Relaxed structures: P4/nmm BaZrN2(001) on P42/mnm NiF2(100)

3 cells of BaZrN2(001) on 4 of NiF2(100), with [110] along [001]; the film is strained by +4.6% and +3.9% in the plane and −3.5% along its normal. The learned potential PET-MAD placed the film on the substrate, for up to three pairs of terminations. DFT then relaxed up to 6 Å on each side of the interface, with the rest of the substrate held and the rest of the film rigid, and the same atoms of each slab alone.

The interface (18 Ba, 64 F, 36 N, 32 Ni and 18 Zr atoms), relaxed in r2SCAN+rVV10:
168
Lattice="-6.1155 0 0 -3.0578 -9.2369 0 0 0 56" pbc="T T F"
F -6.116 -7.576 6.666
F -3.059 -7.576 6.666
F -6.116 -2.957 6.666
F -3.059 -2.957 6.666
Ni -7.645 -6.989 7.643
Ni -4.587 -6.989 7.643
Ni -4.587 -2.37 7.643
Ni -1.53 -2.37 7.643
F -6.116 -5.92 8.493
F -3.059 -5.92 8.493
F -6.116 -1.302 8.493
F -3.059 -1.302 8.493
F -7.646 -8.293 9.084
F -4.588 -8.293 9.084
F -4.588 -3.675 9.084
F -1.53 -3.675 9.084
Ni -6.117 -9.235 9.964
Ni -3.059 -9.235 9.964
Ni -6.117 -4.617 9.964
Ni -3.059 -4.617 9.964
F -7.645 -5.542 10.85
F -4.587 -5.542 10.85
F -4.588 -0.923 10.85
F -1.53 -0.923 10.85
F -6.115 -7.843 11.359
F -3.057 -7.843 11.359
F -6.115 -3.224 11.359
F -3.058 -3.224 11.359
Ni -7.644 -6.928 12.252
Ni -4.587 -6.928 12.252
Ni -4.587 -2.309 12.252
Ni -1.529 -2.309 12.252
F -6.115 -6.017 13.163
F -3.058 -6.017 13.163
F -6.115 -1.398 13.163
F -3.058 -1.398 13.163
F -7.644 -8.326 13.65
F -4.587 -8.326 13.65
F -4.587 -3.707 13.65
F -1.529 -3.707 13.65
Ni -6.115 -4.618 14.561
Ni -3.058 -4.618 14.561
Ni -3.058 0 14.561
Ni 0 0 14.561
F -7.644 -5.529 15.472
F -4.587 -5.529 15.472
F -4.587 -0.911 15.472
F -1.529 -0.911 15.472
F -6.115 -7.839 15.959
F -3.058 -7.839 15.959
F -6.115 -3.22 15.959
F -3.058 -3.22 15.959
Ni -7.644 -6.928 16.87
Ni -4.587 -6.928 16.87
Ni -4.587 -2.309 16.87
Ni -1.529 -2.309 16.87
F -6.115 -6.017 17.781
F -3.058 -6.017 17.781
F -6.115 -1.398 17.781
F -3.058 -1.398 17.781
F -7.644 -8.326 18.268
F -4.587 -8.326 18.268
F -4.587 -3.707 18.268
F -1.529 -3.707 18.268
Ni -6.115 -4.618 19.18
Ni -3.058 -4.618 19.18
Ni -3.058 0 19.18
Ni 0 0 19.18
F -7.648 -5.528 20.086
F -4.585 -5.526 20.087
F -4.589 -0.916 20.113
F -1.527 -0.917 20.113
F -6.116 -7.835 20.576
F -3.059 -7.836 20.577
F -6.116 -3.244 20.633
F -3.063 -3.222 20.615
Ni -7.655 -6.918 21.488
Ni -4.579 -6.918 21.487
Ni -4.581 -2.305 21.547
Ni -1.541 -2.311 21.544
F -6.119 -6.025 22.382
F -3.062 -6.01 22.433
F -6.123 -1.445 22.476
F -3.055 -1.381 22.491
F -7.649 -8.285 22.91
F -4.575 -8.281 22.913
F -4.562 -3.655 23.023
F -1.585 -3.659 23.022
Ni -3.054 -9.199 23.845
Ni -6.133 -4.626 23.774
Ni -6.114 -9.118 23.856
Ni -3.087 -4.671 23.965
F -7.597 -5.403 24.848
F -4.696 -5.394 24.868
F -4.557 -0.562 24.932
F -1.555 -0.407 25.017
Ba -3.471 -8.117 27.178
Ba -6.397 -4.999 27.248
Ba -3.43 -1.671 27.207
N -3.132 -4.427 27.646
N -6.157 -7.716 27.666
N -6.152 -1.452 27.717
Zr -6.256 -7.732 29.611
Zr -3.196 -4.61 29.581
Zr -6.251 -1.565 29.644
N -4.712 -9.234 30.311
N -7.771 -6.155 30.265
N -4.727 -6.163 30.282
N -4.711 -3.084 30.329
N -1.668 -3.093 30.337
N -4.721 -0.009 30.335
Zr -3.194 -7.697 30.933
Zr -6.252 -4.633 30.94
Zr -3.193 -1.554 30.946
N -3.191 -7.705 32.918
N -6.249 -4.626 32.918
N -3.191 -1.547 32.918
Ba -6.252 -7.702 33.041
Ba -3.194 -4.623 33.041
Ba -6.252 -1.544 33.041
Ba -3.194 -7.701 35.571
Ba -6.252 -4.622 35.571
Ba -3.194 -1.543 35.571
N -6.251 -7.707 35.696
N -3.193 -4.628 35.696
N -6.251 -1.55 35.696
Zr -6.252 -7.707 37.664
Zr -3.194 -4.628 37.664
Zr -6.252 -1.549 37.664
N -7.78 -6.167 38.341
N -4.724 -6.164 38.343
N -4.722 -3.088 38.341
N -1.666 -3.085 38.343
N -4.724 -0.006 38.343
N -1.665 -0.009 38.341
Zr -3.194 -7.703 39.017
Zr -6.252 -4.624 39.017
Zr -3.194 -1.545 39.017
N -3.191 -7.705 40.985
N -6.249 -4.626 40.985
N -3.191 -1.547 40.985
Ba -6.252 -7.702 41.109
Ba -3.194 -4.623 41.109
Ba -6.252 -1.544 41.109
Ba -3.194 -7.701 43.639
Ba -6.252 -4.622 43.639
Ba -3.194 -1.543 43.639
N -6.251 -7.707 43.763
N -3.193 -4.628 43.763
N -6.251 -1.55 43.763
Zr -6.251 -7.708 45.727
Zr -3.193 -4.629 45.727
Zr -6.251 -1.55 45.727
N -7.778 -6.171 46.395
N -4.723 -6.17 46.394
N -4.72 -3.092 46.395
N -1.665 -3.091 46.394
N -4.723 -0.012 46.394
N -1.663 -0.013 46.395
Zr -3.193 -7.706 47.07
Zr -6.251 -4.627 47.07
Zr -3.193 -1.548 47.07
N -3.193 -7.714 49.023
N -6.251 -4.635 49.023
N -3.193 -1.556 49.023
Ba -6.245 -7.7 49.265
Ba -3.188 -4.621 49.265
Ba -6.245 -1.542 49.265

The strained slab of P4/nmm BaZrN2(001) alone (18 Ba, 36 N and 18 Zr atoms), relaxed in r2SCAN+rVV10:
72
Lattice="-6.1155 0 0 -3.0578 -9.2369 0 0 0 35.84" pbc="T T F"
Ba -2.995 -7.952 7.051
Ba -6.053 -4.872 7.051
Ba -2.995 -1.793 7.051
N -6.342 -7.611 7.261
N -3.284 -4.532 7.261
N -6.341 -1.453 7.261
Zr -6.249 -7.717 9.204
Zr -3.191 -4.638 9.204
Zr -6.249 -1.559 9.204
N -7.799 -9.233 9.871
N -7.784 -6.167 9.894
N -4.742 -6.154 9.871
N -4.727 -3.088 9.894
N -1.684 -3.075 9.871
N -1.669 -0.009 9.894
Zr -3.201 -7.704 10.558
Zr -6.259 -4.625 10.558
Zr -3.201 -1.546 10.558
N -3.205 -7.7 12.523
N -6.263 -4.621 12.523
N -3.205 -1.542 12.523
Ba -6.266 -7.696 12.646
Ba -3.208 -4.617 12.646
Ba -6.266 -1.538 12.646
Ba -3.208 -7.696 15.176
Ba -6.266 -4.617 15.176
Ba -3.208 -1.538 15.176
N -6.265 -7.702 15.3
N -3.207 -4.623 15.3
N -6.265 -1.544 15.3
Zr -6.266 -7.701 17.269
Zr -3.208 -4.622 17.269
Zr -6.266 -1.543 17.269
N -7.794 -6.161 17.946
N -4.738 -6.159 17.948
N -4.737 -3.083 17.946
N -1.68 -3.08 17.948
N -4.738 -0.001 17.948
N -1.679 -0.004 17.946
Zr -3.208 -7.698 18.622
Zr -6.266 -4.619 18.622
Zr -3.208 -1.54 18.622
N -3.205 -7.7 20.59
N -6.263 -4.621 20.59
N -3.205 -1.542 20.59
Ba -6.266 -7.696 20.713
Ba -3.208 -4.617 20.713
Ba -6.266 -1.538 20.713
Ba -3.208 -7.696 23.243
Ba -6.266 -4.617 23.243
Ba -3.208 -1.538 23.243
N -6.265 -7.702 23.367
N -3.207 -4.623 23.367
N -6.265 -1.544 23.367
Zr -6.265 -7.702 25.332
Zr -3.207 -4.623 25.332
Zr -6.265 -1.544 25.332
N -7.792 -6.165 26
N -4.737 -6.165 25.999
N -4.734 -3.086 26
N -1.679 -3.086 25.999
N -4.737 -0.007 25.999
N -1.677 -0.007 26
Zr -3.207 -7.7 26.674
Zr -6.265 -4.621 26.674
Zr -3.207 -1.542 26.674
N -3.207 -7.708 28.628
N -6.265 -4.629 28.628
N -3.207 -1.55 28.628
Ba -6.26 -7.694 28.869
Ba -3.202 -4.615 28.869
Ba -6.26 -1.536 28.869
